Relaxed structures: Sb3Ti on amorphous Al2O3

The learned potential PET-MAD made the oxide and the electrode by melting and quenching. DFT then relaxed the atoms toward forces of 0.1 eV/Å.

A periodic stack of oxide and electrode (Al58O87Sb35Ti11), relaxed in r2SCAN:
191
Lattice="10.5 0 0 0 10.5 0 0 0 28.1729" pbc="T T T"
O 6.318 3.687 0.188
O 9.083 4.78 0.239
O 3.626 4.485 0.302
Al 2.894 6.183 0.282
O 6.357 6.168 0.437
O 4.16 1.57 0.475
Al 5.921 2.003 0.498
Al 2.999 2.88 0.808
O 1.889 10.102 0.761
Al 3.687 10.31 0.75
Al 7.449 4.893 1.028
O 1.209 6.212 0.962
Al 1.236 8.253 0.992
Al 5.78 7.821 1.138
O 9.946 8.476 1.294
Al 10.22 5.473 1.43
O 4.111 6.97 1.465
O 10.408 1.327 1.665
O 5.065 9.661 1.694
O 6.335 1.624 2.147
O 8.93 6.375 2.259
O 8.191 9.958 2.436
O 2.506 2.685 2.506
Al 0.711 2.575 2.627
O 0.33 4.296 2.57
O 6.753 7.836 2.589
O 2.034 8.085 2.605
O 7.485 4.323 2.68
Al 8.613 8.191 2.701
Al 6.44 10.384 2.665
Al 3.372 6.886 3.105
Al 9.412 0.657 3.157
Al 6.78 2.892 3.491
O 2.787 5.276 3.567
Al 8.174 5.691 3.781
O 8.062 1.645 3.937
O 5.016 3.197 4.004
Al 1.151 8.615 4.01
O 0.11 1.784 4.06
Al 3.197 3.472 4.061
O 10.264 9.697 4.114
Al 0.928 5.175 4.167
O 6.08 9.772 4.257
O 4.351 7.612 4.434
O 8.445 7.596 4.399
Al 6.237 7.862 4.365
O 6.532 6.047 4.57
O 9.622 5.108 4.67
O 1.012 6.972 4.728
O 2.336 9.502 4.941
O 1.567 3.699 5.014
O 7.239 3.54 5.274
O 3.469 2.003 5.493
Al 0.526 2.387 5.652
Al 8.058 1.944 5.753
Al 5.123 2.71 5.809
Al 3.508 8.413 5.791
Al 2.816 0.443 5.922
Al 6.513 5.016 6.001
Al 6.066 10.12 5.989
Al 10.163 10.078 5.963
O 8.687 0.367 6.235
O 6.275 1.377 6.205
Al 8.334 7.618 6.186
O 6.738 8.424 6.211
O 1.057 0.78 6.338
O 9.54 2.99 6.429
Al 9.45 4.79 6.42
O 4.293 9.909 6.38
Al 0.863 7.104 6.571
O 9.986 8.364 6.591
O 5.133 4.233 6.658
O 7.999 5.864 6.729
O 2.47 7.653 6.932
O 0.255 5.624 7.139
Sb 3.194 6.98 9.411
Sb 3.191 0.313 9.492
Sb 5.365 8.879 9.755
Sb 6.349 4.189 10.002
Sb 7.263 1.412 10.202
Sb 1.149 3.252 10.414
Sb 1.016 8.735 10.426
Sb 7.84 6.346 11.105
Sb 9.97 1.015 11.162
Ti 3.533 9.11 11.823
Sb 10.494 5.423 11.937
Sb 3.298 1.678 11.962
Sb 3.875 6.3 12.075
Sb 6.134 2.78 12.516
Sb 9.163 8.804 13.136
Ti 1.28 7.653 13.215
Ti 8.362 0.913 13.471
Sb 5.824 9.985 13.486
Sb 8.949 3.672 13.866
Sb 6.759 6.203 13.911
Ti 4.431 7.734 14.297
Sb 2.456 9.829 14.4
Sb 2.591 5.445 14.629
Sb 0.439 1.837 14.777
Sb 10.144 6.964 15.475
Ti 10.222 9.775 15.549
Ti 7.526 8.293 15.592
Sb 4.566 2.81 15.949
Ti 5.025 5.564 16.025
Ti 4.643 0.079 16.056
Sb 7.403 0.543 16.073
Ti 8.113 5.194 16.123
Ti 2.237 7.632 16.351
Sb 9.335 2.86 17.135
Sb 4.935 8.106 17.084
Sb 1.688 10.218 17.386
Sb 2.304 2.881 17.801
Sb 6.265 3.981 18.055
Sb 8.997 9.488 18.099
Sb 7.464 7.021 18.214
Sb 3.354 5.534 18.424
Sb 5.823 0.624 18.943
Sb 0.963 7.184 18.873
Sb 9.464 5.015 19.004
Ti 3.674 9.56 19.14
Sb 3.392 1.63 20.139
O 3.594 8.805 20.91
O 0.256 2.708 21.219
O 6.59 7.447 21.256
O 1.804 5.315 21.478
O 0.621 10.057 21.501
O 6.029 3.372 21.727
Al 0.61 6.625 21.747
Al 4.983 7.907 21.701
Al 10.438 1.172 21.876
O 4.487 6.144 21.912
O 9.559 7.516 21.91
Al 2.189 9.44 21.918
O 8.923 0.354 22.171
Al 0.889 3.93 22.215
Al 5.806 4.976 22.268
Al 7.831 7.187 22.402
O 1.737 7.8 22.55
Al 9.601 9.252 22.583
Al 3.181 5.156 22.657
O 6.778 0.774 23.069
Al 5.967 2.294 23.105
O 2.371 3.561 23.093
O 5.144 9.064 23.053
O 0.031 5.257 23.159
O 7.165 5.69 23.236
O 7.994 8.605 23.439
O 2.504 10.389 23.404
Al 8.438 1.341 23.707
O 10.329 1.621 23.705
O 4.699 4.318 23.671
Al 6.745 9.745 23.9
O 4.528 1.511 23.968
O 7.421 2.953 24.122
O 0.058 9.454 24.092
Al 4.142 10.104 24.15
O 3.017 6.065 24.234
Al 2.111 7.553 24.231
Al 3.311 2.706 24.291
Al 0.998 0.491 24.583
Al 7.297 4.628 24.706
Al 10.438 5.589 24.878
O 8.172 0.286 25.148
O 3.184 8.659 25.077
O 2.011 1.834 25.186
Al 4.233 5.194 25.23
O 0.668 7.175 25.168
O 5.639 9.792 25.315
O 8.799 5.142 25.494
Al 10.409 8.792 25.721
O 3.353 3.765 25.817
O 5.929 4.951 25.886
O 0.606 4.441 26.149
Al 1.774 3.12 26.34
O 0.754 10.317 26.334
Al 8.332 1.045 26.706
O 9.166 2.507 26.724
Al 3.518 8.132 26.679
Al 9.453 4.144 26.818
O 4.087 6.374 26.84
O 9.275 8.095 26.761
Al 6.001 9.863 27.008
O 6.643 0.969 27.431
O 4.34 9.44 27.493
Al 5.334 5.064 27.631
O 2.225 7.782 27.749
O 9.254 0.122 27.894
O 1.59 2.375 27.953
O 6.931 8.783 28.099
Al 8.77 8.952 28.136
Al 0.532 0.665 28.164

A periodic stack of oxide and electrode (Al58O87Sb35Ti11), relaxed in r2SCAN:
191
Lattice="10.5 0 0 0 10.5 0 0 0 27.9559" pbc="T T T"
O 4.775 2.308 0.067
O 6.947 4.029 0.052
O 10.348 7.3 0.187
Al 5.973 8.492 0.298
Al 5.287 4.016 0.425
O 5.977 10.222 0.358
O 0.58 1.575 0.617
Al 0.81 3.334 0.819
O 7.673 8.045 0.765
Al 2.614 5.279 0.92
O 4.426 8.062 1.011
Al 5.816 1.226 1.112
O 0.643 9.485 1.244
Al 8.043 3.544 1.28
O 7.512 1.799 1.573
O 2.433 3.599 1.606
O 9.803 3.852 1.595
O 1.806 6.499 1.93
Al 0.463 7.754 1.924
Al 0.951 0.533 2.039
O 5.011 4.142 2.215
O 4.843 1.501 2.626
O 6.239 6.895 2.609
O 9.437 6.875 2.574
Al 7.838 7.735 2.604
Al 8.296 0.729 2.73
O 7.749 4.582 2.655
Al 4.634 7.685 2.684
Al 3.661 2.978 2.753
O 2.389 0.999 2.854
O 10.038 0.791 3.035
O 7.753 9.561 2.956
Al 9.57 5.082 3.073
Al 6.18 5.184 3.12
Al 3.848 0.275 3.429
O 4.687 9.222 3.565
O 3.746 6.535 3.669
O 0.808 4.902 3.796
Al 1.934 6.361 3.802
O 1.028 8.037 3.766
O 3.071 3.577 4.315
O 8.037 1.275 4.395
O 7.765 7.706 4.638
O 8.974 5.09 4.742
Al 9.955 0.943 4.837
O 5.877 5.315 4.805
Al 7.7 9.451 4.765
O 3.751 0.268 5.21
Al 1.275 3.721 5.191
Al 0.256 8.816 5.185
O 10.289 2.624 5.251
O 9.289 9.805 5.334
O 1.003 0.006 5.385
Al 4.847 9.362 5.426
O 5.423 2.585 5.55
Al 4.27 6.199 5.495
Al 6.828 1.616 5.626
O 2.345 6.085 5.617
Al 8.553 6.53 5.672
O 6.4 10.27 5.672
Al 3.897 3.297 5.896
O 4.681 7.802 6.039
Al 9.198 3.937 6.086
O 10.217 7.312 6.071
Al 2.365 0.764 6.181
Al 6.401 4.423 6.282
O 2.351 2.526 6.358
O 7.695 2.997 6.418
O 0.334 4.597 6.624
O 4.56 4.745 6.701
Al 0.999 6.226 6.766
O 7.788 5.468 6.851
O 2.72 10.385 7.616
Sb 1.794 7.542 8.985
Sb 10.054 9.36 9.044
Sb 5.281 1.629 9.091
Ti 2.942 10.097 9.307
Sb 5.64 9.514 10.03
Sb 0.828 1.19 10.108
Sb 0.987 5.262 10.819
Sb 3.823 5.854 10.847
Sb 3.908 3.009 11.192
Sb 7.333 3.625 11.182
Sb 9.356 8.037 11.443
Ti 6.08 1.272 11.904
Sb 6.471 6.845 12.203
Sb 3.937 9.869 12.518
Sb 8.337 10.394 12.717
Sb 1.049 0.256 12.787
Sb 0.731 3.36 13.146
Sb 1.103 7.002 13.248
Ti 5.433 4.394 13.405
Ti 3.498 2.013 13.602
Sb 8.275 4.989 13.57
Ti 4.101 7.167 13.619
Sb 6.719 8.694 14.467
Sb 6.204 2.024 14.563
Sb 2.887 4.593 14.714
Ti 0.031 5.087 15.437
Ti 4.739 10.406 15.374
Sb 2.913 8.421 15.775
Sb 9.36 2.306 15.911
Sb 5.368 6.007 15.915
Sb 2.39 1.269 16.064
Ti 7.436 4.168 16.166
Sb 8.467 6.935 16.156
Sb 9.513 9.988 16.422
Ti 4.691 3.191 16.534
Ti 6.944 1.241 17.155
Sb 1.277 6.806 17.403
Sb 1.046 3.536 17.73
Sb 5.432 9.082 17.767
Sb 3.642 5.122 18.329
Sb 4.272 1.057 18.37
Sb 9.094 5.196 18.474
Sb 0.586 0.085 18.724
Sb 6.593 3.487 18.769
Ti 9.191 2.207 18.897
Sb 8.138 10.005 19.008
O 9.065 2.579 20.892
O 3.446 7.512 20.89
O 1.772 4.781 21.037
O 5.43 9.938 21.085
Al 2.206 6.41 21.29
Al 7.664 3.501 21.4
O 0.588 7.326 21.382
O 7.973 5.381 21.606
Al 4.179 8.887 21.632
O 1.057 1.994 21.709
O 6.148 2.419 21.682
O 2.637 9.902 21.717
Al 9.325 6.646 21.841
Al 1.099 8.99 21.901
Al 6.292 0.619 21.967
O 10.341 10.214 21.953
Al 9.856 1.488 22.079
O 3.424 2.492 22.108
Al 1.882 3.499 22.114
O 8.406 8.041 22.189
O 8.023 0.565 22.31
Al 2.406 1.013 22.334
Al 4.907 3.279 22.587
O 5.089 5.071 22.583
Al 8.846 9.578 22.721
Al 6.84 5.371 22.999
O 2.553 6.34 23.116
O 7.488 3.723 23.334
O 9.942 6.107 23.436
O 4.571 8.306 23.351
O 5.5 0.43 23.559
Al 4.316 6.494 23.621
O 9.944 2.25 23.744
O 1.069 8.596 23.665
O 1.895 3.637 23.944
Al 1.057 6.853 23.877
O 1.826 0.72 23.989
O 6.39 6.503 24.209
O 4.84 3.074 24.398
O 9.332 9.849 24.415
Al 8.533 2.936 24.567
Al 4.979 9.538 24.742
Al 1.103 2.176 24.814
Al 0.634 9.995 24.768
Al 5.734 1.601 24.858
Al 3.327 3.898 25.046
O 3.908 5.618 25.229
Al 9.484 5.805 25.154
O 7.498 1.566 25.285
O 6.77 9.238 25.316
O 0.662 6.289 25.507
Al 6.917 7.468 25.537
O 9.07 4.217 25.575
Al 8.184 10.381 25.647
O 4.683 0.607 25.827
O 0.286 1.056 25.923
O 3.983 8.511 25.88
O 8.581 7.141 26.014
O 2.638 2.649 26.114
O 1.062 9.18 26.306
Al 4.177 6.683 26.725
O 5.888 7.206 26.925
Al 3.597 1.393 26.97
Al 2.687 8.945 26.99
O 9.09 9.88 27.123
Al 0.976 6.423 27.18
Al 0.478 0.073 27.419
O 2.54 7.162 27.371
Al 8.958 8.139 27.532
O 2.629 0.099 27.633
O 1.234 4.793 27.786
O 4.11 5.226 27.889

A periodic stack of oxide and electrode (Al58O87Sb35Ti11), relaxed in r2SCAN:
191
Lattice="10.5 0 0 0 10.5 0 0 0 28.7101" pbc="T T T"
O 2.136 1.314 0
O 8.251 9.514 0.056
Al 4.003 1.179 0.304
O 4.919 2.715 0.313
Al 9.528 5.239 0.509
Al 2.32 5.417 0.489
O 5.944 7.441 0.47
O 5.345 10.354 0.593
Al 4.691 8.723 0.719
Al 6.59 3.097 0.811
O 8.915 3.532 0.77
Al 10.053 9.512 0.782
O 7.455 1.58 0.988
O 0.671 4.967 0.993
Al 7.056 10.393 1.008
O 10.122 0.731 1.062
O 8.449 6.385 1.068
O 1.422 9.414 1.117
O 2.522 7.014 1.247
Al 1.494 0.704 1.577
Al 6.863 6.347 1.635
O 6.091 4.691 1.654
Al 9.17 2.025 1.826
O 2.836 4.421 2.031
O 3.309 1.173 2.092
O 9.694 8.624 2.24
O 4.241 8.795 2.424
O 0.57 2.42 2.514
Al 1.133 4.113 2.536
Al 4.504 4.603 2.563
O 7.036 9.586 2.644
Al 3.175 7.429 2.838
O 4.488 6.246 3.235
O 8.332 1.958 3.342
O 7.147 7.016 3.281
Al 8.282 8.434 3.297
O 1.104 0.023 3.358
Al 0.486 8.877 3.463
Al 3.945 1.828 3.593
Al 5.437 9.54 3.588
O 4.853 3.382 3.768
O 5.374 0.781 3.948
O 0.373 4.701 3.926
O 1.829 7.774 3.936
Al 0.9 1.584 4.096
Al 7.136 1.325 4.422
Al 5.764 6.796 4.433
O 2.46 2.376 4.491
O 9.557 8.479 4.577
O 5.325 8.384 4.84
O 7.768 10.482 5.315
O 6.115 5.395 5.431
O 2.647 5.517 5.445
O 10.432 1.259 5.467
Al 5.466 3.719 5.523
Al 10.454 4.837 5.582
O 6.801 2.57 5.654
Al 1.86 7.041 5.658
Al 2.616 3.793 5.755
O 8.835 4.42 6.069
O 0.183 6.533 6.095
Al 9.466 7.831 6.231
Al 9.14 0.292 6.261
O 4.102 3.335 6.445
O 0.969 3.598 6.483
Al 7.482 5.521 6.639
O 7.964 7.146 6.639
O 2.06 8.382 6.726
Al 7.954 3.077 6.927
Al 0.383 2.028 7.077
O 9.925 9.368 7.061
O 9.059 1.775 7.387
O 1.43 0.767 7.587
Al 1.179 9.58 7.566
O 7.017 4.275 7.774
Sb 3.286 5.338 8.764
Sb 4.283 8.129 9.6
Sb 0.598 5.413 9.877
Sb 0.945 2.452 10
Sb 7.945 6.517 10.071
Sb 1.453 9.077 10.344
Sb 4.657 0.396 10.876
Sb 3.661 3.928 11.247
Ti 2.628 6.589 11.31
Sb 7.385 1.242 11.625
Sb 8.83 8.849 11.618
Sb 5.458 6.468 11.899
Ti 2.4 1.295 11.999
Sb 8.913 4.995 12.248
Ti 1.083 4.071 12.633
Sb 10.268 1.51 12.731
Ti 3.739 8.634 12.749
Ti 0.846 9.216 13
Sb 6.263 3.7 13.193
Sb 6.524 8.955 13.49
Ti 5.133 1.026 13.609
Sb 1.434 6.598 13.764
Sb 3.215 2.948 14.321
Sb 2.694 10.474 14.649
Sb 7.822 5.909 14.936
Sb 4.326 6.761 15.082
Sb 9.555 8.55 15.108
Sb 10.133 4.207 15.474
Sb 9.522 1.276 15.698
Ti 5.011 9.349 15.679
Sb 6.598 1.231 15.896
Ti 2.325 5.004 16.011
Ti 1.915 8.179 15.964
Ti 4.55 7.024 17.848
Sb 4.386 4.294 17.945
Sb 7.162 6.044 17.925
Sb 9.885 8.273 17.881
Sb 3.382 9.736 18.029
Sb 6.644 9.208 18.126
Sb 0.454 0.881 18.219
Ti 9.859 5.433 18.431
Sb 1.891 6.683 18.431
Sb 6.152 1.988 18.629
Sb 1.619 3.533 18.557
Sb 8.848 2.881 18.959
Sb 4.753 8.47 20.189
O 9.555 5.581 20.295
Al 10.09 4.045 21.257
O 0.828 7.987 21.411
Al 10.195 6.719 21.497
O 0.506 2.546 21.714
O 3.378 3.854 22.054
O 0.635 5.259 22.091
O 8.936 0.272 22.224
O 6.535 5.576 22.348
O 8.778 7.512 22.291
O 2.566 0.841 22.39
Al 2.204 2.507 22.387
O 8.764 3.485 22.448
Al 9.604 1.801 22.579
Al 4.937 4.672 22.614
Al 9.08 9.22 22.946
Al 2.175 5.167 23.046
Al 1.468 8.315 22.955
O 3.85 5.94 23.148
Al 7.514 4.404 23.284
Al 7.293 7.049 23.33
O 3.085 8.895 23.277
Al 3.52 0.164 23.643
O 5.985 3.519 23.636
O 0.188 9.221 23.79
O 1.761 3.497 23.909
O 1.679 6.769 23.93
Al 3.931 7.478 24.022
O 5.705 7.633 23.96
O 7.771 8.857 24.096
O 9.918 1.819 24.326
O 3.911 1.85 24.33
O 8.042 5.717 24.436
O 4.729 10.01 24.796
Al 5.567 2.26 24.91
Al 6.223 9.086 24.888
O 7.038 1.348 25.219
Al 0.3 3.102 25.285
Al 3.059 3.262 25.289
O 0.014 4.869 25.375
Al 8.738 1.161 25.555
O 2.777 5.065 25.615
Al 1.263 6.16 25.633
Al 0.298 9.162 25.551
O 10.387 7.398 25.759
O 3.606 7.661 25.76
Al 9.123 6.051 25.909
O 4.697 3.265 26.114
O 1.76 9.949 26.135
O 9.303 10.024 26.128
O 1.728 2.412 26.164
Al 4.065 9.357 26.515
O 9.389 2.464 26.582
O 5.876 8.797 26.642
Al 3.601 6.15 26.806
O 8.005 7.297 26.8
O 5.409 5.865 26.909
Al 2.193 0.935 27.011
O 3.925 0.564 27.184
Al 8.889 8.719 27.333
Al 6.343 7.248 27.383
O 9.218 5.108 27.475
O 1.865 6.566 27.506
Al 5.107 4.07 27.613
Al 8.578 3.493 27.681
O 6.863 3.686 27.839
O 0.002 8.503 28.075
O 3.511 8.619 28.139
O 3.63 4.905 28.192
Al 1.803 8.126 28.607
